Relaxed structures: amorphous Hf90Lu10 oxynitride with 38% N

A learned potential made each cell by melting and quenching, and DFT then relaxed it at 0 K.

A cell of the glass, with its volume free (Hf34Lu4N24O38), relaxed in r2SCAN+rVV10:
100
Lattice="10.8353 0 0 0 10.8353 0 0 0 10.8353" pbc="T T T"
O 7.185 5.533 0.127
O 4.464 5.092 0.152
Hf 0.27 7.986 0.234
N 1.935 9.463 0.175
O 3.69 2.261 0.409
N 6.404 2.697 0.451
N 0.915 1.127 0.689
O 4.491 10.59 0.742
Hf 0.237 3.063 0.8
N 4.64 8.077 0.905
O 7.374 8.386 1.022
O 7.337 0.053 1.074
O 1.891 6.953 1.111
N 1.883 4.327 1.225
Hf 5.782 6.442 1.272
O 9.922 9.487 1.312
Hf 2.76 0.724 1.358
O 10.037 6.677 1.442
Hf 8.648 5.109 1.519
Hf 3.722 3.698 1.891
O 9.497 1.8 2.021
Hf 7.372 1.857 1.971
Hf 6.012 9.618 1.991
Hf 2.967 8.511 2.186
O 10.406 4.26 2.496
Hf 10.776 0.173 2.603
Hf 1.05 5.85 2.636
O 7.485 6.394 2.711
N 7.79 3.709 2.849
N 4.966 5.234 2.806
Lu 8.983 8.174 2.891
N 1.989 10.215 2.909
O 5.962 0.904 3.147
N 3.244 1.921 3.118
N 4.528 9.154 3.548
N 2.333 7.221 3.627
O 7.195 9.152 3.623
O 2.517 4.548 3.665
O 0.383 1.719 3.931
O 10.565 6.856 3.955
Hf 9.544 3.13 4.054
Hf 6.766 4.934 4.103
N 10.126 9.779 4.107
Hf 3.679 0.053 4.258
Hf 3.792 6.046 4.351
O 8.516 1.438 4.602
Hf 1.94 2.813 4.565
Lu 1.11 8.659 4.915
O 5.641 6.736 5.105
Lu 6.418 1.606 5.176
O 0.333 3.94 5.152
Hf 5.942 8.778 5.176
N 8.5 4.68 5.263
N 5.937 3.675 5.644
O 2.309 10.412 5.669
Hf 9.118 10.609 5.693
Lu 10.247 5.841 5.842
N 5.041 10.798 5.928
O 3.563 5.263 6.146
N 7.742 9.192 6.336
N 2.794 2.378 6.401
O 2.566 7.58 6.505
N 10.606 8.078 6.643
O 7.495 0.981 6.934
Hf 4.445 3.636 7.116
Hf 7.398 4.74 7.09
O 5.32 8.384 7.198
Hf 3.086 0.312 7.393
O 10.013 0.346 7.374
Hf 4.273 6.744 7.437
O 0.678 5.256 7.48
Hf 1.4 3.269 7.81
N 8.785 6.121 7.793
Hf 8.899 8.16 7.814
Hf 6.313 10.217 7.79
O 10.165 3.087 7.94
N 5.647 5.302 8.032
Hf 1.213 7.689 7.994
Hf 8.754 1.641 8.409
O 1.989 9.596 8.37
O 2.968 4.409 8.535
O 1.693 1.323 8.597
O 7.795 3.562 8.642
N 5.099 2.58 8.728
N 4.506 10.533 8.853
Hf 10.051 4.96 8.994
O 7.372 8.866 9.053
O 3.273 7.173 9.176
O 7.153 0.5 9.385
N 10.156 8.954 9.457
N 0.579 6.46 9.696
Hf 0.637 10.787 9.687
O 0.93 3.754 9.796
Hf 6.018 4.145 9.834
O 9.587 0.759 10.016
Hf 3.685 9.045 10.047
Hf 5.313 1.267 10.222
Hf 2.327 5.337 10.248
Hf 8.373 9.814 10.534
O 9.475 4.091 10.806

A cell of the glass, with its volume free (Hf35Lu4N24O40), relaxed in r2SCAN+rVV10:
103
Lattice="10.957 0 0 0 10.957 0 0 0 10.957" pbc="T T T"
Hf 3.331 0.67 0.173
Hf 9.805 1.327 0.198
Hf 10.418 6.03 0.201
Hf 8.502 9.294 0.239
O 1.004 1.708 0.253
Hf 2.149 3.59 0.376
N 3.649 5.092 0.494
N 1.301 7.231 0.506
Hf 6.562 1.065 0.667
N 6.47 5.328 0.7
N 8.289 2.586 0.886
O 10.131 10.196 0.957
O 7.529 7.835 1.156
O 2.064 10.459 1.274
N 4.901 10.882 1.406
O 9.221 5.214 1.522
O 3.221 2.187 1.699
Hf 5.177 3.977 1.69
Hf 2.533 6.337 1.926
Lu 5.688 8.834 1.907
O 7.575 10.349 1.859
O 10.189 1.415 2.243
O 1.478 4.508 2.161
Hf 7.683 6.235 2.392
O 4.272 7.289 2.351
O 6.142 2.131 2.525
Hf 1.113 0.738 2.668
Hf 8.061 3.002 2.95
Hf 4.517 0.887 3.233
N 6.563 4.678 3.231
O 3.83 4.853 3.159
Hf 9.105 10.663 3.24
O 1.917 7.186 3.714
N 6.512 7.583 3.695
N 0.126 10.177 3.658
O 9.066 6.743 3.947
N 2.852 10.759 3.89
Hf 2.197 3.776 4.032
Hf 5.111 6.18 4.088
N 8.451 1.409 4.183
O 9.367 3.869 4.2
Hf 1.632 9.091 4.317
N 1.103 2.052 4.418
N 3.746 2.371 4.423
O 0.77 5.109 4.845
O 5.545 10.942 4.75
N 8.27 9.829 4.914
Hf 9.81 5.434 5.257
Hf 7.841 7.912 5.251
Hf 2.481 1.001 5.634
Lu 10.127 2.147 5.563
O 3.91 7.263 5.56
Hf 7.312 0.556 5.667
O 5.937 5.309 5.836
Hf 4.833 3.288 5.85
N 3.127 4.609 5.908
Hf 1.951 6.355 5.865
O 0.686 8.066 5.911
O 6.792 2.716 6.047
Lu 4.618 9.329 5.954
O 2.446 9.823 6.203
O 6.31 8.035 6.529
N 8.558 6.308 6.682
O 9.435 3.866 6.795
O 8.94 0.936 6.928
O 0.832 0.587 6.994
O 3.954 1.716 7
Hf 7.343 4.385 7.241
Hf 5.07 6.493 7.349
Hf 0.578 9.494 7.385
O 1.172 3.003 7.611
O 9.539 8.916 7.601
O 6.61 10.679 7.571
N 1.075 5.721 7.665
N 4.981 4.063 7.846
Hf 2.873 4.15 8.007
O 4.386 8.626 7.979
Hf 8.638 10.607 8.374
Hf 10.652 4.26 8.48
Hf 8.487 7.094 8.579
O 7.282 3.087 8.774
N 3.652 6.091 8.815
N 6.57 6.152 8.752
O 1.328 8.422 8.821
Hf 1.135 1.419 8.942
Hf 5.173 2.342 8.95
Hf 5.64 9.545 9.103
O 10.621 10.719 9.218
O 7.573 8.858 9.313
O 10.276 2.423 9.425
Hf 1.841 6.597 9.434
N 9.154 5.314 9.543
N 3.054 2.561 9.616
O 2.277 10.788 9.591
O 5.066 0.381 9.804
N 0.877 4.772 10.19
N 8.066 0.252 10.316
Hf 5.132 6.281 10.427
O 9.766 7.832 10.364
Hf 7.64 4.046 10.548
O 5.191 8.292 10.707
Lu 0.88 9.391 10.781
N 5.698 2.819 10.876

A cell of the glass, with its volume free (Hf34Lu3N23O38), relaxed in r2SCAN+rVV10:
98
Lattice="11.0216 0 0 0 11.0216 0 0 0 11.0216" pbc="T T T"
Hf 4.151 5.538 0.033
Hf 8.897 1.268 0.064
N 1.617 1.991 0.211
O 10.294 8.174 0.3
O 7.037 2.027 0.449
N 4.988 3.813 0.431
O 10.352 10.762 0.513
Hf 5.815 0.119 0.843
O 7.751 10.681 0.816
Hf 3.505 2.5 1.243
O 7.786 8.048 1.208
Hf 3.307 8.646 1.27
N 1.689 9.988 1.409
Lu 0.506 6.837 1.507
N 4.693 6.901 1.535
N 7.754 5.106 1.696
Hf 0.816 0.751 1.844
Hf 9.082 9.384 1.77
Hf 9.313 3.847 1.932
N 0.206 4.619 1.875
O 9.863 1.7 2.049
O 3.043 4.44 2.105
O 4.779 9.954 2.1
N 5.123 1.602 2.268
Hf 6.768 6.766 2.259
Lu 6.321 3.525 2.409
N 2.232 7.593 2.662
O 10.494 8.206 2.865
N 2.355 1.891 3.004
Hf 3.612 6.135 3.183
Hf 1.352 3.774 3.393
N 8.507 10.377 3.529
O 5.545 5.283 3.606
Hf 4.417 0.319 3.651
N 8.219 3.025 3.668
Hf 1.116 9.12 3.694
N 0.253 0.058 3.809
Hf 9.433 1.173 4.016
N 7.182 7.563 4.22
N 2.787 10.297 4.249
O 1.986 5.35 4.453
N 0.102 2.697 4.694
O 5.727 10.274 4.82
Hf 1.721 1.157 4.97
N 4.082 7.331 4.951
Hf 7.703 9.353 5.018
Hf 5.931 6.406 5.345
O 4.092 1.188 5.579
Hf 7.928 3.316 5.681
Hf 3.543 9.148 5.7
N 1.58 8.398 5.766
O 8.176 1.218 5.874
O 5.983 2.738 5.891
O 2.257 2.94 6.081
Hf 2.665 6.259 6.172
O 4.175 4.955 6.274
O 7.013 5.033 6.338
Hf 6.077 0.734 6.356
O 9.545 9.528 6.366
Hf 0.368 3.735 6.667
O 1.197 0.304 6.818
Hf 4.14 2.975 6.92
N 9.427 3.927 6.941
O 7.068 10.054 6.961
Hf 0.354 9.426 7.081
O 1.121 5.519 7.281
O 5.999 7.215 7.259
O 4.212 9.857 7.495
O 3.124 7.178 8.001
Hf 8.643 10.513 8.103
N 5.555 1.365 8.202
O 2.993 1.827 8.335
Hf 6.433 5.423 8.256
O 4.892 4.031 8.589
Hf 1.145 1.232 8.748
N 0.304 3.093 8.708
N 0.151 8.133 8.717
O 8.318 6.028 8.83
Lu 4.906 8.191 8.785
O 10.685 10.722 8.758
Hf 4.074 0.197 9.029
Hf 9.335 4.18 8.991
O 7.385 3.736 9.062
Hf 1.515 6.592 9.139
O 8.392 1.106 9.189
O 8.295 9.016 9.269
O 2.154 10.582 9.512
Hf 9.449 7.47 9.637
O 5.442 6.397 9.792
Hf 5.882 2.703 9.851
O 10.722 5.681 9.937
O 2.29 5.015 10.319
O 4.972 9.808 10.333
Hf 0.777 9.495 10.524
O 4.471 1.291 10.747
Hf 0.683 3.729 10.773
N 2.156 7.78 10.759
N 9.638 3.239 10.933

A cell of the glass, with its volume free (Hf34Lu4N24O38), relaxed in r2SCAN+rVV10:
100
Lattice="10.9126 0 0 0 10.9126 0 0 0 10.9126" pbc="T T T"
O 3.879 5.719 0.012
N 10.817 9.706 0.05
Hf 1.803 5.843 0.168
N 8.092 6.878 0.15
N 8.05 1.778 0.334
Hf 6.024 6.132 0.273
N 3.307 2.819 0.358
O 0.342 4.403 0.588
Hf 9.125 8.594 0.708
O 2.87 10.578 0.926
Hf 9.158 5.235 1.121
O 2.446 7.788 1.069
O 5.443 9.516 1.162
O 5.811 1.055 1.768
O 7.207 4.94 1.801
Hf 1.192 9.725 1.787
Hf 10.515 2.186 1.892
O 5.25 6.96 2.009
Lu 7.22 2.641 2.236
O 2.354 5.311 2.191
Hf 3.235 3.307 2.279
O 10.217 6.491 2.329
N 0.333 0.438 2.625
O 9.521 3.844 2.58
N 8.434 9.131 2.605
Hf 4.287 10.806 2.584
Hf 6.483 8.564 2.68
N 5.085 3.736 2.931
Hf 3.105 7.205 2.946
O 8.83 1.406 2.996
O 1.209 2.949 3.052
O 10.821 8.853 3.237
N 2.653 9.295 3.38
Lu 0.424 4.955 3.545
N 3.706 1.549 3.606
Hf 6.066 5.396 3.568
Hf 9.438 10.636 3.783
O 7.308 7.087 3.926
Hf 9.321 7.375 3.883
N 5.502 9.728 3.922
O 1.541 6.853 4.134
Lu 1.697 1.102 4.255
O 4.353 6.344 4.359
Hf 5.088 2.797 4.877
N 6.829 4.112 4.916
Hf 1.233 8.909 4.909
N 9.783 5.66 5.07
O 10.903 10.724 5.26
O 10.09 8.25 5.56
N 8.156 10.597 5.57
N 3.745 3.868 5.794
Hf 6.16 10.056 5.768
O 1.299 2.14 6.016
O 9.28 2.592 5.967
Hf 3.407 6.026 6.143
O 2.182 10.398 6.083
O 6.029 1.267 6.177
Hf 8.41 4.375 6.212
O 1.575 5.087 6.329
Hf 0.062 6.413 6.625
N 1.805 7.715 6.552
O 4.494 7.775 6.659
Hf 8.946 9.173 6.993
Hf 8.207 1.397 7.074
O 7.002 8.64 7.092
O 4.64 10.262 7.1
Hf 0.637 0.561 7.163
Hf 2.278 3.375 7.188
Hf 3.03 9.043 7.466
O 7.342 3.271 7.593
O 7.569 5.978 7.729
N 10.257 4.96 7.937
O 4.387 5.517 7.906
Hf 5.833 7.018 7.962
N 9.693 10.815 7.97
Hf 5.08 0.98 8.119
N 10.045 7.805 8.139
O 1.054 2.126 8.502
N 3.707 2.403 8.469
O 1.607 10.393 8.583
O 9.359 2.233 8.823
N 6.897 1.034 8.955
Hf 9.061 6.226 9.074
O 1.938 4.596 9.315
N 2.618 8.141 9.315
Hf 0.614 8.585 9.379
Hf 10.818 3.622 9.5
Hf 7.586 3.058 9.615
Hf 3.996 4.039 9.753
N 5.547 7.635 9.838
O 4.498 10.704 9.79
Hf 9.458 0.484 10.063
Lu 2.427 1.15 10.134
O 6.015 4.331 10.156
N 8.991 4.427 10.202
O 0.102 6.89 10.485
N 8.084 9.923 10.621
Hf 3.982 8.748 10.652
Hf 6.505 0.205 10.907
O 0.115 1.707 10.89

A cell of the glass, with its volume free (Hf35Lu4N24O40), relaxed in r2SCAN+rVV10:
103
Lattice="10.8554 0 0 0 10.8554 0 0 0 10.8554" pbc="T T T"
Hf 2.343 6.874 0.018
O 7.034 8.181 0.03
O 0.588 0.079 0.259
O 8.487 5.255 0.263
Hf 6.63 3.829 0.411
O 0.489 5.854 0.481
O 9.634 8.01 0.496
Hf 3.902 2.045 0.594
N 1.362 8.507 0.695
Hf 9.612 1.38 0.9
Lu 5.616 7.123 1.164
N 2.808 3.607 1.399
Hf 7.969 9.399 1.406
Hf 2.508 10.088 1.411
O 3.458 6.261 1.596
N 5.395 2.804 1.829
O 0.227 3.567 1.845
Lu 9.71 5.147 1.863
N 4.062 8.853 1.962
O 2.786 1.098 2.13
O 6.269 5.261 2.228
Hf 10.849 8.152 2.27
O 6.555 10.788 2.27
O 8.189 2.023 2.515
Hf 4.256 4.488 2.672
N 6.921 8.115 2.747
O 10.691 1.333 2.917
N 9.519 9.625 2.899
Hf 1.672 2.609 3.019
O 9.485 6.891 3.08
O 1.457 9.436 3.132
Hf 2.96 7.552 3.309
Hf 6.303 1.734 3.391
Hf 5.462 9.47 3.376
O 1.097 6.77 3.469
O 8.784 4.418 3.628
O 3.027 3.761 4.131
Hf 9.304 2.448 4.154
Hf 7.001 5.306 4.224
N 4.176 6.23 4.163
O 4.949 0.425 4.422
Hf 8.355 8.484 4.384
Hf 0.188 10.577 4.398
N 5.747 3.674 4.544
N 1.953 1.214 4.713
O 0.276 3.645 4.687
O 3.729 8.931 4.682
Lu 10.453 5.771 4.776
N 7.53 1.405 5.204
N 6.496 8.965 5.241
O 8.521 6.718 5.307
N 10.277 1.291 5.518
Hf 4.095 4.822 5.705
Hf 3.259 0.033 5.8
O 6.005 6.131 5.817
N 9.753 9.422 5.761
O 8.058 4.359 5.991
O 1.544 9.711 5.959
Hf 1.108 2.375 6.138
Hf 4.821 7.85 6.075
Hf 6.27 10.766 6.28
Hf 6.706 2.963 6.483
O 0.386 6.718 6.532
O 2.332 4.003 6.84
N 5.133 1.519 6.994
Hf 9.225 0.588 7.088
N 3.448 6.502 7.054
Hf 0.286 8.736 7.096
Lu 7.695 6.201 7.186
N 4.462 9.655 7.152
O 2.457 1.237 7.455
N 5.201 4.276 7.559
Hf 1.675 5.685 7.822
N 7.531 10.44 7.821
O 10.805 2.033 7.885
N 8.062 2.158 7.96
O 6.039 7.424 8.094
Hf 4.118 2.659 8.268
O 10.412 10.312 8.365
O 8.85 7.721 8.569
O 8.581 5.036 8.653
Hf 4.635 5.915 8.793
O 1.82 9.778 8.917
O 0.154 4.735 9.013
Hf 7.162 8.847 9.024
Hf 9.411 3.222 9.079
O 0.589 7.468 9.074
Hf 3.888 9.627 9.117
Hf 1.224 1.015 9.236
Hf 7.052 1.09 9.505
N 2.764 5.303 9.568
O 5.741 10.244 9.739
O 2.553 2.516 9.763
Hf 9.721 6.291 9.797
N 5.407 2.452 9.942
O 3.975 7.772 9.936
Hf 10.766 9.288 10.179
N 10.842 2.368 10.398
O 5.704 5.445 10.454
O 3.328 0.165 10.576
N 8.151 2.541 10.665
N 8.643 10.661 10.687
Hf 1.299 3.914 10.825

A cell of the glass, with its volume free (Hf35Lu4N24O40), relaxed in r2SCAN+rVV10:
103
Lattice="10.926 0 0 0 10.926 0 0 0 10.926" pbc="T T T"
N 2.587 7.433 0.124
Hf 5.362 1.429 0.158
O 3.393 4.805 0.208
N 0.03 6.521 0.205
Hf 8.75 10.211 0.314
O 8.395 5.779 0.587
N 10.734 9.284 0.58
O 5.572 6.219 0.737
O 0.935 4.136 0.766
O 9.07 3.077 0.873
O 7.856 8.333 0.986
O 5.111 9.129 1.218
O 0.834 1.577 1.272
Hf 1.762 5.968 1.35
N 2.443 10.222 1.408
O 6.064 3.016 1.454
Hf 9.584 7.263 1.505
O 4.845 0.749 2.043
Hf 2.725 1.47 1.982
Hf 4.682 4.675 1.996
N 8.406 0.375 2.17
Hf 8.052 4.484 2.184
Hf 6.186 7.66 2.217
Hf 10.167 1.871 2.445
Hf 0.797 9.34 2.542
O 3.317 3.197 2.745
O 1.185 7.33 2.739
N 3.165 5.668 2.997
N 9.324 5.809 2.966
Hf 3.993 9.952 2.951
Lu 6.603 1.423 3.201
N 6.339 5.368 3.181
O 9.884 8.444 3.224
N 10.791 0.032 3.607
N 4.694 8.117 3.569
O 8.122 3.017 3.655
N 0.158 3.193 3.697
Hf 8.853 10.165 3.73
O 2.842 0.685 3.841
N 7.374 8.501 3.787
O 2.293 9.255 3.981
Hf 1.974 4.097 4.178
Hf 2.878 7.313 4.353
Hf 8.587 6.882 4.534
O 5.419 2.52 4.637
O 5.261 10.735 4.562
O 7.879 0.55 4.971
Hf 6.511 4.223 5.04
Hf 5.881 8.872 5.21
O 1.852 5.847 5.336
Hf 3.797 1.391 5.442
Lu 9.672 3.358 5.409
O 8.275 5.062 5.456
Lu 0.884 10.547 5.612
N 2.576 2.971 5.729
O 9.833 7.452 5.967
O 7.153 7.4 6.15
N 4.267 7.827 6.17
O 1.427 8.384 6.167
O 5.316 5.017 6.434
O 10.904 1.75 6.474
O 0.052 4.575 6.58
Hf 6.89 0.886 6.668
O 7.016 2.982 6.682
Hf 0.591 6.574 6.844
N 2.828 10.859 6.773
O 10.049 10.079 7.029
O 4.972 1.451 7.236
N 6.561 9.777 7.183
Hf 1.315 3.145 7.426
Hf 5.632 6.831 7.39
Hf 2.942 8.769 7.488
Hf 8.749 8.381 7.571
Hf 5.267 3.471 7.941
Hf 10.171 0.879 8.208
O 8.121 1.077 8.171
N 2.022 6.988 8.34
N 3.32 3.107 8.458
O 10.285 7.372 8.46
Hf 3.238 0.876 8.596
O 9.787 2.897 8.776
N 7.189 7.404 8.771
O 5.274 5.344 8.948
N 1.23 1.533 8.991
O 1.091 4.471 9.037
N 4.544 8.073 9.044
Hf 6.392 9.459 9.145
O 8.473 9.471 9.304
N 2.023 9.785 9.398
O 7.93 4.355 9.54
O 6.085 2.582 9.568
Hf 3.48 6.338 9.597
O 4.729 10.726 9.676
Hf 8.214 2.33 9.888
Hf 0.739 7.952 9.905
Hf 6.929 5.953 10.124
N 9.854 0.722 10.305
Hf 2.181 3.292 10.305
Lu 10.164 4.631 10.292
O 7.03 0.314 10.603
Hf 0.895 0.155 10.691
Hf 3.563 9.233 10.775
N 3.317 1.646 10.901
